Relaxed structures from a DFT study of Ga on P's site in InP (F-43m)

They can include metastable forms, forms that only their symmetry keeps from distorting, and reference structures, such as a clean host or a free molecule. Many lattices were held, and may come from another functional. Learned potentials proposed many of the starting structures, and made any amorphous part.

A supercell with the defect (1 Ga, 108 In and 107 P atoms, charge -2), relaxed in r2SCAN:
216
Lattice="0 0 17.7201 0 17.7203 0 -17.7203 0 0" pbc="T T T"
In -5.873 -0.001 0.001
In -2.951 2.919 0
In -14.745 2.975 0.009
In -0.002 5.895 0.002
In -2.95 8.872 0.002
In -5.928 11.793 0.01
In -8.848 14.77 0.002
In -2.919 14.795 0.032
In -11.824 17.718 0.002
In -0.027 17.686 0.034
P -16.211 1.509 1.453
P -10.336 1.476 1.476
P -4.458 1.505 1.5
P -1.476 4.418 1.476
P -13.267 4.454 1.48
P -7.404 4.452 1.473
P -16.245 7.384 1.476
P -10.337 7.385 1.476
P -4.427 7.384 1.476
P -13.269 10.317 1.471
P -7.407 10.314 1.48
P -1.477 10.35 1.476
P -16.216 13.265 1.495
P -10.337 13.293 1.476
P -4.462 13.26 1.454
P -13.302 16.245 1.475
P -7.371 16.243 1.477
Ga -1.484 16.251 1.47
In -5.926 2.973 2.942
In -2.95 5.896 2.949
In -0.003 8.873 2.949
In -14.749 11.797 2.94
In -11.825 14.771 2.949
In -0.036 14.805 2.915
In -8.848 17.718 2.95
In -2.92 17.688 2.926
In -14.797 0.003 2.952
In 0.002 2.922 2.953
In -11.813 2.953 2.955
In -14.769 5.907 2.955
In -8.868 5.916 2.955
In -11.806 8.853 2.954
In -5.905 8.861 2.955
In -8.861 11.815 2.955
In -2.956 11.845 2.953
In -5.876 14.766 2.954
P -13.289 1.476 4.427
P -7.386 1.482 4.435
P -16.246 4.431 4.427
P -10.337 4.433 4.433
P -4.435 4.434 4.435
P -13.288 7.385 4.433
P -7.386 7.385 4.433
P -1.476 7.385 4.427
P -16.24 10.337 4.433
P -10.337 10.335 4.433
P -4.428 10.337 4.427
P -13.289 13.287 4.433
P -7.385 13.293 4.428
P -10.337 16.245 4.427
P -1.498 1.51 4.461
P -1.457 13.265 4.455
P -16.216 16.225 4.455
P -4.462 16.266 4.461
In -11.814 0.004 5.904
In 0 0.002 5.875
In -14.771 2.95 5.902
In -8.861 2.954 5.906
In -2.944 2.975 5.928
In -17.718 5.907 5.903
In -11.815 5.907 5.907
In -5.906 5.908 5.906
In -14.769 8.862 5.904
In -8.859 8.863 5.907
In -2.956 8.861 5.904
In -11.815 11.816 5.904
In -5.903 11.818 5.902
In -0.013 11.797 5.923
In -14.75 14.78 5.923
In -8.861 14.765 5.904
In -2.955 14.767 5.875
In -5.928 17.71 5.927
P -16.246 1.475 7.383
P -10.337 1.481 7.385
P -4.435 1.482 7.386
P -13.291 4.43 7.382
P -7.384 4.432 7.385
P -1.472 4.454 7.406
P -16.24 7.385 7.384
P -10.337 7.384 7.384
P -4.433 7.385 7.385
P -13.29 10.337 7.383
P -7.383 10.338 7.382
P -1.481 10.317 7.403
P -16.24 13.287 7.383
P -10.337 13.287 7.385
P -4.428 13.293 7.383
P -13.269 16.249 7.403
P -7.407 16.24 7.406
P -1.477 16.245 7.37
In -0.003 14.772 8.847
In -2.95 17.718 8.848
In -14.769 0.004 8.859
In -8.868 0.005 8.869
In -17.718 2.952 8.859
In -11.815 2.956 8.857
In -5.906 2.954 8.861
In -14.766 5.907 8.857
In -8.859 5.907 8.859
In -2.957 5.916 8.869
In -17.718 8.854 8.866
In -11.815 8.862 8.858
In -5.908 8.862 8.858
In -14.769 11.816 8.858
In -8.859 11.813 8.857
In -2.956 11.816 8.859
In -11.806 14.766 8.867
In -5.905 14.765 8.859
P -13.287 1.481 10.335
P -7.384 1.48 10.338
P -1.476 1.475 10.336
P -16.24 4.433 10.335
P -10.336 4.431 10.336
P -4.432 4.432 10.338
P -13.289 7.385 10.336
P -7.383 7.383 10.337
P -1.476 7.385 10.335
P -16.24 10.336 10.335
P -10.337 10.336 10.336
P -4.433 10.335 10.335
P -13.288 13.288 10.336
P -7.386 13.287 10.335
P -1.476 13.293 10.335
P -16.245 16.244 10.336
P -10.337 16.244 10.335
P -4.428 16.244 10.336
In -11.804 0.005 11.804
In -5.902 0.003 11.815
In -14.766 2.954 11.811
In -8.857 2.955 11.815
In -2.955 2.951 11.815
In -17.718 5.916 11.804
In -11.813 5.908 11.812
In -5.907 5.905 11.815
In -14.766 8.863 11.813
In -8.859 8.861 11.813
In -2.957 8.851 11.804
In -17.718 11.817 11.813
In -11.815 11.814 11.813
In -5.906 11.814 11.812
In -14.769 14.765 11.813
In -8.868 14.765 11.804
In -2.95 14.77 11.825
In -0.002 17.718 11.825
P -16.237 1.483 13.286
P -10.334 1.48 13.288
P -4.425 1.473 13.293
P -13.288 4.432 13.288
P -7.38 4.428 13.292
P -1.479 4.452 13.268
P -16.24 7.385 13.287
P -10.336 7.384 13.289
P -4.432 7.382 13.288
P -13.291 10.338 13.29
P -7.384 10.335 13.288
P -1.472 10.314 13.266
P -16.246 13.293 13.29
P -10.337 13.287 13.287
P -4.435 13.285 13.286
P -13.267 16.24 13.266
P -7.404 16.248 13.268
P -1.476 16.244 13.302
In -0.01 2.973 14.747
In -2.944 11.793 14.745
In -5.926 14.778 14.747
In -14.745 17.711 14.745
In -8.857 0.003 14.769
In -2.951 -0.001 14.801
In -5.9 2.948 14.772
In -11.811 2.954 14.766
In -14.766 5.909 14.765
In -8.857 5.905 14.765
In -2.955 5.905 14.769
In -17.718 8.861 14.767
In -11.815 8.863 14.764
In -5.906 8.859 14.766
In -14.771 11.818 14.77
In -8.861 11.814 14.766
In -11.813 14.765 14.767
In 0.001 14.767 14.798
P -13.286 1.483 16.237
P -7.381 1.473 16.247
P -1.45 1.504 16.216
P -16.237 4.434 16.237
P -10.334 4.432 16.24
P -4.425 4.427 16.247
P -13.287 7.385 16.239
P -7.384 7.382 16.24
P -1.476 7.384 16.245
P -16.246 10.337 16.244
P -10.337 10.335 16.239
P -4.436 10.334 16.238
P -13.289 13.293 16.244
P -7.386 13.285 16.238
P -1.498 13.259 16.21
P -10.336 16.244 16.244
P -4.457 16.22 16.215
P -16.211 16.267 16.211
In -8.857 2.951 17.717
In -11.804 5.916 17.715
In -5.902 5.905 17.717
In -14.769 8.861 17.716
In -8.868 8.851 17.714
In -11.814 11.816 17.716
In 0 11.845 17.718
In -14.797 14.768 17.717
